Relaxed structures from a DFT study of the reaction PH3(g) → PH2* + H* (dissociative adsorption) at the two atoms of one dimer (bare Ge and bare Ge) on clean Si(001)-2×1, with its top three layers of Ge

They can include metastable forms and reference structures, such as a clean host or a free molecule. Learned potentials proposed many of the starting structures, and made any amorphous part.

A slab (Ge48H35PSi64), relaxed in r2SCAN+rVV10 with the first 64 atoms held:
148
Lattice="15.3748 0 0 0 15.3748 0 0 0 25" pbc="T T F"
H 1.922 0.789 6
H 5.766 0.789 6
H 9.609 0.789 6
H 13.453 0.789 6
H 1.922 3.055 6
H 5.766 3.055 6
H 9.609 3.055 6
H 13.453 3.055 6
H 1.922 4.633 6
H 5.766 4.633 6
H 9.609 4.633 6
H 13.453 4.633 6
H 1.922 6.899 6
H 5.766 6.899 6
H 9.609 6.899 6
H 13.453 6.899 6
H 1.922 8.476 6
H 5.766 8.476 6
H 9.609 8.476 6
H 13.453 8.476 6
H 1.922 10.742 6
H 5.766 10.742 6
H 9.609 10.742 6
H 13.453 10.742 6
H 1.922 12.32 6
H 5.766 12.32 6
H 9.609 12.32 6
H 13.453 12.32 6
H 1.922 14.586 6
H 5.766 14.586 6
H 9.609 14.586 6
H 13.453 14.586 6
Si 1.922 1.922 6.968
Si 5.766 1.922 6.968
Si 9.609 1.922 6.968
Si 13.453 1.922 6.968
Si 1.922 5.766 6.968
Si 5.766 5.766 6.968
Si 9.609 5.766 6.968
Si 13.453 5.766 6.968
Si 1.922 9.609 6.968
Si 5.766 9.609 6.968
Si 9.609 9.609 6.968
Si 13.453 9.609 6.968
Si 1.922 13.453 6.968
Si 5.766 13.453 6.968
Si 9.609 13.453 6.968
Si 13.453 13.453 6.968
Si 0 1.922 8.327
Si 3.844 1.922 8.327
Si 7.687 1.922 8.327
Si 11.531 1.922 8.327
Si 0 5.766 8.327
Si 3.844 5.766 8.327
Si 7.687 5.766 8.327
Si 11.531 5.766 8.327
Si 0 9.609 8.327
Si 3.844 9.609 8.327
Si 7.687 9.609 8.327
Si 11.531 9.609 8.327
Si 0 13.453 8.327
Si 3.844 13.453 8.327
Si 7.687 13.453 8.327
Si 11.531 13.453 8.327
Si 3.864 0 9.682
Si 7.65 0 9.692
Si 11.548 0 9.681
Si 15.334 0 9.691
Si 3.886 3.844 9.691
Si 7.666 3.841 9.676
Si 11.567 3.844 9.691
Si 15.355 3.844 9.681
Si 3.864 7.687 9.681
Si 7.648 7.687 9.688
Si 11.548 7.687 9.68
Si 15.335 7.688 9.69
Si 3.886 11.531 9.691
Si 7.667 11.534 9.676
Si 11.567 11.531 9.692
Si 15.356 11.531 9.681
Si 1.915 0.001 10.965
Si 9.603 0 10.971
Si 1.93 3.846 10.964
Si 9.607 3.845 10.962
Si 1.915 7.687 10.964
Si 9.6 7.687 10.963
Si 1.93 11.532 10.964
Si 9.608 11.531 10.964
Si 5.748 0 11.111
Si 13.431 -0.001 11.109
Si 5.791 3.844 11.11
Si 13.472 3.844 11.109
Si 5.748 7.687 11.108
Si 13.433 7.687 11.107
Si 5.791 11.53 11.11
Si 13.472 11.53 11.109
Ge 1.925 1.924 12.336
Ge 9.612 1.925 12.34
Ge 1.927 5.767 12.341
Ge 9.615 5.76 12.328
Ge 1.93 9.61 12.337
Ge 9.616 9.614 12.328
Ge 1.925 13.454 12.34
Ge 9.611 13.45 12.343
Ge 5.774 1.921 12.548
Ge 13.452 1.922 12.545
Ge 5.787 5.766 12.546
Ge 13.449 5.766 12.546
Ge 5.788 9.607 12.547
Ge 13.45 9.607 12.547
Ge 5.775 13.452 12.547
Ge 13.452 13.452 12.546
Ge 0.062 1.781 13.949
Ge 3.787 2.059 13.949
Ge 3.798 5.619 13.947
Ge 11.443 5.634 13.915
Ge 0.06 5.895 13.948
Ge 0.063 9.475 13.946
Ge 11.444 9.742 13.916
Ge 3.796 9.754 13.944
Ge 7.756 1.787 13.96
Ge 11.473 2.059 13.956
Ge 7.77 5.924 13.955
Ge 7.772 9.45 13.954
Ge 3.79 13.315 13.952
Ge 11.474 13.315 13.959
Ge 0.061 13.59 13.952
Ge 7.755 13.587 13.961
Ge 2.863 -0.001 14.776
Ge 10.549 0 14.785
Ge 0.988 3.839 14.775
Ge 8.676 3.853 14.773
Ge 2.891 7.686 14.768
Ge 0.99 11.532 14.776
Ge 8.678 11.521 14.775
Ge 10.681 7.688 14.975
Ge 0.503 0 15.639
Ge 8.19 0 15.644
Ge 3.348 3.841 15.639
Ge 11.038 3.859 15.619
Ge 0.536 7.687 15.613
Ge 3.351 11.53 15.639
Ge 11.039 11.513 15.622
Ge 8.206 7.687 15.67
H 13.373 7.678 16.795
P 11.968 7.674 16.982
H 11.802 6.57 17.84
H 11.802 8.751 17.875
